Relaxed structures: Pt(001) on NaF(110) (rock salt structure)

The metal film is strained to fit the substrate, and the learned potential PET-MAD placed it. DFT then relaxed the substrate's upper half and the film's two nearest planes, with the rest of the film rigid.

The interface (18 F, 18 Na and 24 Pt atoms), relaxed in r2SCAN+rVV10:
60
Lattice="3.2319 4.5707 0 -6.4639 4.5707 0 0 0 27.6834" pbc="T T F"
F 0 2.282 5.5
Na -3.231 4.567 5.534
Na 0.001 4.567 5.534
F -3.232 6.853 5.5
F 0 6.853 5.5
Na -3.231 9.138 5.534
Na -1.616 2.283 7.053
F -4.847 4.569 7.065
F -1.615 4.569 7.065
F 1.616 4.569 7.065
Na -4.848 6.854 7.053
Na -1.616 6.854 7.053
Na 0 0 8.72
F -3.232 2.285 8.72
F 0 2.285 8.72
Na -3.232 4.571 8.72
Na 0 4.571 8.72
F -3.232 6.856 8.72
Na -1.611 2.291 10.302
Na 1.617 2.291 10.324
F -4.848 4.572 10.345
F 1.62 4.581 10.347
Na -1.618 6.863 10.303
F -1.613 4.577 10.357
F -3.226 2.297 11.938
Na 0.003 0.013 11.99
F 0.011 2.293 11.96
Na -3.237 4.598 11.968
Na 0.015 4.57 11.969
F -3.237 6.875 11.959
Na -1.623 6.945 13.448
Na -1.599 2.234 13.451
F -4.824 4.641 13.538
F -1.606 4.593 13.545
Na 1.621 2.3 13.593
F 1.6 4.534 13.556
Pt -1.61 4.617 15.763
Pt -3.221 2.334 15.883
Pt 1.152 4.412 16.031
Pt -4.365 4.829 16.039
Pt -0.422 2.091 16.18
Pt -2.78 7.146 16.18
Pt 0.018 0.049 17.993
Pt 1.634 2.336 18.017
Pt -0.499 3.905 18.147
Pt -2.7 5.33 18.144
Pt -2.129 1.57 18.217
Pt -4.303 3.092 18.22
Pt -0.251 1.951 20.146
Pt -2.406 3.474 20.146
Pt 1.365 4.236 20.146
Pt -4.56 4.998 20.146
Pt -0.789 5.76 20.146
Pt -2.944 7.283 20.146
Pt 0.018 0.046 22.109
Pt -2.136 1.57 22.109
Pt 1.634 2.332 22.109
Pt -4.291 3.094 22.109
Pt -0.52 3.855 22.109
Pt -2.675 5.379 22.109

The substrate's slab alone (18 F and 18 Na atoms), relaxed in r2SCAN+rVV10:
36
Lattice="3.2319 4.5707 0 -6.4639 4.5707 0 0 0 27.6834" pbc="T T F"
F 0 2.282 5.5
Na -3.231 4.567 5.534
Na 0.001 4.567 5.534
F -3.232 6.853 5.5
F 0 6.853 5.5
Na -3.231 9.138 5.534
Na -1.616 2.283 7.053
F -4.847 4.569 7.065
F -1.615 4.569 7.065
F 1.616 4.569 7.065
Na -4.848 6.854 7.053
Na -1.616 6.854 7.053
Na 0 0 8.72
F -3.232 2.285 8.72
F 0 2.285 8.72
Na -3.232 4.571 8.72
Na 0 4.571 8.72
F -3.232 6.856 8.72
Na -1.617 2.288 10.315
Na 1.615 2.288 10.315
F -4.849 4.572 10.323
F -1.617 4.574 10.323
F 1.614 4.574 10.323
Na -1.617 6.859 10.315
Na -0.003 0.005 11.98
F -3.234 2.291 11.959
F 0.001 2.292 11.958
Na -3.234 4.574 11.976
Na -0.002 4.579 11.976
F -3.238 6.859 11.959
Na -1.615 2.305 13.476
Na 1.611 2.291 13.456
F -4.849 4.576 13.507
F -1.619 4.574 13.508
F 1.611 4.58 13.506
Na -1.622 6.853 13.476

The strained film alone (24 Pt atoms), relaxed in r2SCAN+rVV10:
24
Lattice="3.2319 4.5707 0 -6.4639 4.5707 0 0 0 27.6834" pbc="T T F"
Pt -3.212 2.336 15.808
Pt -1.595 4.62 15.815
Pt -0.484 2.138 16.115
Pt 1.131 4.422 16.12
Pt -4.324 4.816 16.118
Pt -2.705 7.098 16.117
Pt 0.018 0.046 17.952
Pt 1.635 2.33 17.958
Pt -2.126 1.585 18.197
Pt -4.3 3.079 18.198
Pt -0.509 3.869 18.2
Pt -2.685 5.364 18.201
Pt -0.251 1.951 20.146
Pt -2.406 3.474 20.146
Pt 1.365 4.236 20.146
Pt -4.56 4.998 20.146
Pt -0.789 5.76 20.146
Pt -2.944 7.283 20.146
Pt 0.018 0.046 22.109
Pt -2.136 1.57 22.109
Pt 1.634 2.332 22.109
Pt -4.291 3.094 22.109
Pt -0.52 3.855 22.109
Pt -2.675 5.379 22.109

The substrate's slab alone (18 F and 18 Na atoms), relaxed in r2SCAN+rVV10:
36
Lattice="3.2319 4.5707 0 -6.4639 4.5707 0 0 0 27.6834" pbc="T T F"
F 0 2.282 5.5
Na -3.231 4.567 5.534
Na 0.001 4.567 5.534
F -3.232 6.853 5.5
F 0 6.853 5.5
Na -3.231 9.138 5.534
Na -1.616 2.283 7.053
F -4.847 4.569 7.065
F -1.615 4.569 7.065
F 1.616 4.569 7.065
Na -4.848 6.854 7.053
Na -1.616 6.854 7.053
Na 0 0 8.72
F -3.232 2.285 8.72
F 0 2.285 8.72
Na -3.232 4.571 8.72
Na 0 4.571 8.72
F -3.232 6.856 8.72
Na -1.616 2.285 10.336
Na 1.616 2.285 10.336
F -4.848 4.571 10.336
F -1.616 4.571 10.336
F 1.616 4.571 10.336
Na -1.616 6.856 10.336
Na -0.002 0.001 12.001
F -3.234 2.287 11.993
F -0.003 2.287 11.993
Na -3.233 4.571 12.001
Na -0.002 4.571 12.001
F -3.234 6.857 11.993
Na -1.622 2.284 13.523
Na 1.61 2.284 13.523
F -4.851 4.573 13.549
F -1.619 4.573 13.549
F 1.613 4.573 13.549
Na -1.622 6.855 13.523

The strained film alone (24 Pt atoms), relaxed in r2SCAN+rVV10:
24
Lattice="3.2319 4.5707 0 -6.4639 4.5707 0 0 0 27.6834" pbc="T T F"
Pt 1.49 2.231 15.774
Pt -0.665 3.754 15.774
Pt 3.106 4.516 15.774
Pt -2.819 5.278 15.774
Pt 0.951 6.04 15.774
Pt -1.204 7.563 15.774
Pt -0.395 1.851 17.75
Pt -2.549 3.374 17.75
Pt 1.221 4.136 17.75
Pt -4.704 4.898 17.75
Pt -0.933 5.66 17.75
Pt -3.088 7.183 17.75
Pt 1.492 2.233 19.745
Pt -0.663 3.757 19.745
Pt 3.108 4.519 19.745
Pt -2.817 5.28 19.745
Pt 0.953 6.042 19.745
Pt -1.201 7.566 19.745
Pt -0.393 1.853 21.708
Pt -2.548 3.376 21.708
Pt 1.223 4.138 21.708
Pt -4.702 4.9 21.708
Pt -0.932 5.661 21.708
Pt -3.086 7.185 21.708
